Relaxed surfaces of Ba2GaLaTeSe4 (Ima2)

Miller indices refer to the conventional cell with roughly a = 14.2 Å, b = 8.8 Å, c = 8.7 Å. A slab's termination, or an adsorbate's site, needn't be the most stable one. Unless it was free, the lattice is the bulk crystal's, which may come from another functional.

A (010) slab (12 Ba, 6 Ga, 6 La, 24 Se and 6 Te atoms), relaxed in r2SCAN:
54
Lattice="8.7797 0 0 0 14.23 0 0 0 27.6045" pbc="T T F"
Se 7.628 8.673 8.04
Se 7.628 12.672 8.04
Ba 7.655 3.558 8.092
Se 1.533 1.593 8.352
Se 1.533 5.522 8.352
La 1.143 10.673 8.506
Te 4.19 10.673 8.843
Te 4.541 3.558 9.272
Ga 0.083 7.12 9.315
Ga 0.083 14.225 9.315
Ba 4.347 7.123 9.691
Ba 4.347 14.223 9.691
Ba 7.205 10.673 10.74
Se 7.577 1.524 10.762
La 1.496 3.558 10.778
Se 7.577 5.591 10.762
Se 1.296 8.634 10.776
Se 1.296 12.711 10.776
La 5.863 3.558 12.269
Se 3.231 1.562 12.378
Se 3.231 5.553 12.378
Ba 3.055 10.673 12.432
Se 5.723 8.644 12.61
Se 5.723 12.701 12.61
Te 8.773 3.558 13.676
Ga 4.368 0 13.802
Ba 8.677 0 13.802
Ga 4.368 7.115 13.802
Ba 8.677 7.115 13.802
Te 8.773 10.673 13.929
Se 5.723 1.529 14.994
Se 5.723 5.586 14.994
Ba 3.055 3.558 15.172
Se 3.231 8.677 15.227
Se 3.231 12.668 15.227
La 5.863 10.673 15.336
Se 1.296 1.519 16.829
Se 1.296 5.596 16.829
Se 7.577 8.639 16.843
La 1.496 10.673 16.827
Se 7.577 12.707 16.843
Ba 7.205 3.558 16.865
Ba 4.347 0.007 17.914
Ba 4.347 7.108 17.914
Ga 0.083 0.005 18.29
Ga 0.083 7.11 18.29
Te 4.541 10.673 18.332
Te 4.19 3.558 18.761
La 1.143 3.558 19.098
Se 1.533 8.708 19.253
Se 1.533 12.637 19.253
Ba 7.655 10.673 19.512
Se 7.628 1.558 19.565
Se 7.628 5.557 19.565

A (001) slab (12 Ba, 6 Ga, 6 La, 24 Se and 6 Te atoms), relaxed in r2SCAN with the first 18 atoms held:
54
Lattice="8.8826 0 0 0 14.23 0 0 0 27.3263" pbc="T T F"
Ba 7.52 3.558 12.29
Ba 1.363 10.673 12.29
Se 1.461 1.505 12.445
Se 1.461 5.61 12.445
Se 7.422 8.62 12.445
Se 7.422 12.725 12.445
Ba 4.441 0 13.514
Ba 4.441 7.115 13.514
Ga 0 0 13.631
Te 4.339 3.558 13.646
Ga 0 7.115 13.631
Te 4.543 10.673 13.646
Se 7.78 1.591 15.01
La 1.432 3.558 15.036
Se 7.78 5.524 15.01
Se 1.103 8.706 15.01
La 7.451 10.673 15.036
Se 1.103 12.639 15.01
Ba 5.641 3.558 8.039
Ba 3.242 10.673 8.039
Se 2.934 1.495 8.202
Se 2.934 5.62 8.202
Se 5.948 8.61 8.202
Se 5.948 12.735 8.202
Te 8.818 3.558 9.064
Te 0.065 10.673 9.064
Ga 4.441 0 9.27
Ga 4.441 7.115 9.27
Ba 0 0 9.61
Ba 0 7.115 9.61
La 2.917 3.558 10.562
La 5.965 10.673 10.562
Se 5.565 1.6 10.692
Se 5.565 5.515 10.692
Se 3.317 8.715 10.692
Se 3.317 12.63 10.692
Ba 5.978 3.558 16.632
Ba 2.905 10.673 16.632
Se 3.03 1.468 16.712
Se 3.03 5.647 16.712
Se 5.852 8.583 16.712
Se 5.852 12.762 16.712
Ba 0 0 17.747
Ba 0 7.115 17.747
Ga 4.441 0 18.148
Ga 4.441 7.115 18.148
Te 0.235 3.558 18.396
Te 8.648 10.673 18.396
La 3.27 3.558 18.935
La 5.613 10.673 18.935
Se 5.623 1.653 19.328
Se 5.623 5.462 19.328
Se 3.26 8.769 19.328
Se 3.26 12.577 19.328

A (011) slab (8 Ba, 4 Ga, 4 La, 16 Se and 4 Te atoms), relaxed in r2SCAN with the first 14 atoms held:
36
Lattice="9.4668 0 0 -1.2283 9.3867 0 0 0 27.1607" pbc="T T F"
Se 3.309 1.358 11.568
Se 5.037 8.151 11.568
La 8.764 4.593 11.818
Te 6.756 2.304 12.873
Ba 3.973 4.526 12.851
Ba 8.092 9.22 12.851
Te 1.312 6.888 13.016
Ba 3.406 9.274 14.144
Se 0.948 3.362 14.186
Se 7.33 6.069 14.186
La 0.593 6.069 16.049
Ga 1.943 2.214 16.056
Ba 7.475 3.124 16.06
Ga 6.063 6.908 16.056
Se 3.467 1.393 7.972
Se 5.051 8.312 7.972
Ba 8.764 4.592 8.076
Ga 2.109 2.286 9.666
Ga 6.112 7.082 9.666
Ba 2.216 7.918 9.726
La 5.945 1.38 9.852
Se 9.086 1.967 9.881
Se 6.119 4.571 9.881
Se 1.899 4.681 9.963
Se 8.514 7.183 9.963
Se 4.307 2.503 16.13
Se 3.683 6.485 16.096
Se 0.605 9.186 16.096
Se 6.042 9.289 16.13
La 3.366 9.228 17.818
Se 0.895 3.277 17.9
Se 7.253 6.006 17.9
Ba 4.004 4.498 18.713
Ba 8.06 9.248 18.713
Te 1.521 7.126 19.239
Te 6.287 1.77 19.523

A (101) slab (8 Ba, 4 Ga, 4 La, 16 Se and 4 Te atoms), relaxed in r2SCAN with the first 15 atoms held:
36
Lattice="8.8826 0 0 -4.4413 8.3603 0 0 0 30.8719" pbc="T T F"
La 1.432 4.59 12.819
Se 2.98 1.899 13.273
Ba 0 0.057 13.392
Ga 0 8.356 13.491
Se -1.103 6.278 13.829
Ba 5.804 3.728 14.218
Te 0.102 3.015 15.372
Se 2.98 5.392 15.428
Se 5.544 0.626 15.5
La 3.009 2.285 16.555
Se -2.98 7.955 17.009
Ba 0 6.112 17.128
Ga 4.441 6.051 17.227
Se 5.544 3.973 17.565
Ba 7.52 1.423 17.954
Te -0.021 7.546 7.778
Se 6.918 1.955 8.469
La 2.642 7.315 9.2
Ba -1.616 5.276 9.633
Se 1.466 4.093 9.704
Ba 3.873 1.815 9.933
Ga -0.075 2.199 9.862
Se 0.976 0.084 10.119
Te 4.35 5.198 11.457
Se 1.585 7.704 11.883
Se -0.948 2.898 12.024
Se 1.44 3 19.116
Te 4.44 0.687 19.357
Se 3.425 6.688 19.356
La -2.947 8.341 20.024
Ba 4.495 3.862 20.637
Se -1.358 5.544 20.844
Ga 0.25 3.628 21.211
Se 8.087 1.441 21.478
Ba 1.391 7.201 21.772
Se 1.968 4.261 22.716
